Relaxed structures: Pm-3m YMg(110) on Fm-3m YH2(111)

6 cells of YMg(110) on 10 of YH2(111), with [1-11] along [1-21]; the film is strained by −1.5% and −3.5% in the plane and +0.9% along its normal. The learned potential PET-MAD placed the film on the substrate, for up to three pairs of terminations. DFT then relaxed up to 6 Å on each side of the interface, with the rest of the substrate held and the rest of the film rigid, and the same atoms of each slab alone.

The interface (80 H, 30 Mg and 70 Y atoms), relaxed in r2SCAN+rVV10:
180
Lattice="0 6.3584 0 -18.3551 0 0 0 0 38.4" pbc="T T F"
H -14.691 2.123 7.335
H -11.02 2.123 7.335
H -7.349 2.123 7.335
H -3.678 2.123 7.335
H -0.007 2.123 7.335
H -16.527 5.302 7.335
H -12.856 5.302 7.335
H -9.185 5.302 7.335
H -5.514 5.302 7.335
H -1.843 5.302 7.335
Y -16.528 3.175 8.264
Y -12.857 3.175 8.264
Y -9.186 3.175 8.264
Y -5.515 3.175 8.264
Y -1.844 3.175 8.264
Y -14.693 6.354 8.264
Y -11.022 6.354 8.264
Y -7.351 6.354 8.264
Y -3.68 6.354 8.264
Y -0.009 6.354 8.264
H -16.534 1.056 8.944
H -12.863 1.056 8.944
H -9.192 1.056 8.944
H -5.521 1.056 8.944
H -1.85 1.056 8.944
H -14.698 4.236 8.944
H -11.027 4.236 8.944
H -7.356 4.236 8.944
H -3.685 4.236 8.944
H -0.014 4.236 8.944
H -16.528 3.178 10.458
H -12.857 3.178 10.458
H -9.186 3.178 10.458
H -5.515 3.178 10.458
H -1.844 3.178 10.458
H -14.693 6.357 10.458
H -11.022 6.357 10.458
H -7.351 6.357 10.458
H -3.68 6.357 10.458
H -0.009 6.357 10.458
Y -16.528 1.057 11.231
Y -12.857 1.057 11.231
Y -9.186 1.057 11.231
Y -5.515 1.057 11.231
Y -1.844 1.057 11.231
Y -14.693 4.236 11.231
Y -11.022 4.236 11.231
Y -7.351 4.236 11.231
Y -3.68 4.236 11.231
Y -0.009 4.236 11.231
H -14.692 2.118 11.975
H -11.021 2.118 11.975
H -7.35 2.118 11.975
H -3.679 2.118 11.975
H -0.008 2.118 11.975
H -16.528 5.298 11.975
H -12.856 5.298 11.975
H -9.185 5.298 11.975
H -5.514 5.298 11.975
H -1.843 5.298 11.975
H -9.197 1.045 13.491
H -5.512 1.032 13.467
H -1.828 1.05 13.466
H -16.523 1.078 13.469
H -12.868 1.061 13.472
H -18.349 4.24 13.464
H -14.7 4.249 13.492
H -11.027 4.242 13.472
H -7.353 4.213 13.471
H -3.674 4.223 13.469
Y -14.692 2.123 14.224
Y -11.045 2.129 14.214
Y -7.336 2.084 14.207
Y -3.672 2.095 14.184
Y -0.004 2.127 14.213
Y -16.547 5.334 14.208
Y -12.852 5.307 14.222
Y -9.179 5.271 14.221
Y -5.523 5.272 14.222
Y -1.823 5.289 14.19
H -14.701 0.001 15.003
H -11.008 0.007 14.979
H -0.013 0.02 15.002
H -9.186 3.141 14.969
H -5.507 3.139 14.951
H -16.518 3.221 14.985
H -12.872 3.194 15.021
H -1.849 3.166 14.962
H -7.356 6.329 15.028
H -3.664 6.32 14.951
H -3.664 2.042 16.422
H -18.352 2.172 16.443
H -1.782 5.278 16.425
H -7.323 2.027 16.457
H -11.048 2.127 16.464
H -14.714 2.156 16.471
H -5.513 5.229 16.472
H -12.869 5.316 16.468
H -9.165 5.262 16.479
H -16.567 5.378 16.47
Y -14.722 0.04 17.249
Y -11.038 0.005 17.214
Y -9.168 3.133 17.201
Y -5.492 3.076 17.182
Y -1.872 3.146 17.187
Y -16.549 3.274 17.206
Y -3.602 6.264 17.152
Y -0.007 0.07 17.273
Y -12.847 3.194 17.288
Y -7.326 6.286 17.308
H -9.175 1.018 17.591
H -14.688 4.276 17.602
H -3.702 4.174 17.732
H -1.855 1.065 17.777
H -5.363 0.937 18.002
H -12.911 1.042 18.022
H -10.958 4.279 18.005
H -0.178 4.33 18.044
H -16.569 1.223 18.066
H -7.316 4.039 18.055
Mg -1.583 1.253 20.011
Mg -4.121 4.078 20.006
Mg -10.238 1.57 20.115
Mg -16.371 5.331 20.143
Y -13.258 0.717 20.242
Y -4.818 0.907 20.182
Y -16.671 1.966 20.231
Y -7.342 3.211 20.202
Mg -13.865 3.836 20.229
Y -0.909 4.435 20.216
Y -10.712 4.624 20.223
Mg -7.771 6.265 20.476
Mg -2.909 5.862 22.674
Y -18.23 0.434 22.903
Y -2.867 2.685 22.868
Y -5.935 4.902 22.944
Mg -15.125 1.662 23.01
Mg -6.032 1.724 23.002
Y -12.1 2.734 22.952
Mg -18.059 3.597 22.985
Mg -9.002 3.853 22.969
Y -15.092 4.872 22.994
Mg -12.046 5.885 23.026
Y -9.075 0.666 23.081
Y -13.594 0.582 25.673
Y -4.416 0.582 25.673
Mg -10.535 1.642 25.673
Mg -1.357 1.642 25.673
Y -16.653 2.702 25.673
Y -7.475 2.702 25.673
Mg -13.594 3.761 25.673
Mg -4.416 3.761 25.673
Y -10.535 4.821 25.673
Y -1.357 4.821 25.673
Mg -16.653 5.881 25.673
Mg -7.475 5.881 25.673
Mg -15.124 1.643 28.32
Mg -5.947 1.643 28.32
Mg -18.183 3.763 28.32
Mg -9.006 3.763 28.32
Mg -12.065 5.882 28.32
Mg -2.887 5.882 28.32
Y -18.186 0.582 28.416
Y -9.008 0.582 28.416
Y -12.068 2.701 28.416
Y -2.89 2.701 28.416
Y -15.127 4.821 28.416
Y -5.949 4.821 28.416
Y -13.599 0.581 30.954
Y -4.421 0.581 30.954
Y -16.658 2.701 30.954
Y -7.48 2.701 30.954
Y -10.54 4.82 30.954
Y -1.362 4.82 30.954
Mg -10.54 1.642 31.113
Mg -1.362 1.642 31.113
Mg -13.599 3.762 31.113
Mg -4.421 3.762 31.113
Mg -16.658 5.881 31.113
Mg -7.48 5.881 31.113

The strained slab of Pm-3m YMg(110) alone (30 Mg and 30 Y atoms), relaxed in r2SCAN+rVV10:
60
Lattice="0 6.3584 0 -18.3551 0 0 0 0 24" pbc="T T F"
Mg -10.548 1.639 6.562
Mg -1.351 1.624 6.556
Mg -13.588 3.739 6.557
Mg -4.423 3.751 6.563
Mg -16.664 5.874 6.556
Mg -7.466 5.864 6.564
Y -13.601 0.56 6.719
Y -4.412 0.571 6.722
Y -16.65 2.694 6.712
Y -7.482 2.685 6.717
Y -10.536 4.816 6.718
Y -1.362 4.8 6.714
Y -18.182 0.573 9.258
Y -9.004 0.573 9.257
Y -12.063 2.697 9.262
Y -2.885 2.683 9.256
Y -15.123 4.811 9.254
Y -5.943 4.807 9.261
Mg -15.118 1.634 9.355
Mg -5.943 1.631 9.353
Mg -18.179 3.753 9.353
Mg -9 3.753 9.353
Mg -12.059 5.878 9.355
Mg -2.88 5.863 9.355
Y -13.589 0.571 12.005
Y -4.412 0.571 12.005
Mg -10.53 1.631 12.005
Mg -1.353 1.631 12.005
Y -16.649 2.69 12.005
Y -7.471 2.69 12.005
Mg -13.589 3.75 12.005
Mg -4.412 3.75 12.005
Y -10.53 4.81 12.005
Y -1.353 4.81 12.005
Mg -16.649 5.869 12.005
Mg -7.471 5.869 12.005
Y -18.182 0.571 14.748
Y -9.004 0.571 14.748
Mg -15.12 1.632 14.652
Mg -5.942 1.632 14.652
Y -12.063 2.69 14.748
Y -2.886 2.69 14.748
Mg -18.179 3.751 14.652
Mg -9.001 3.751 14.652
Y -15.122 4.81 14.748
Y -5.945 4.81 14.748
Mg -12.061 5.871 14.652
Mg -2.883 5.871 14.652
Y -13.594 0.57 17.286
Y -4.417 0.57 17.286
Y -16.654 2.689 17.286
Y -7.476 2.689 17.286
Y -10.535 4.809 17.286
Y -1.358 4.809 17.286
Mg -10.535 1.631 17.444
Mg -1.358 1.631 17.444
Mg -13.594 3.75 17.444
Mg -4.417 3.75 17.444
Mg -16.654 5.87 17.444
Mg -7.476 5.87 17.444
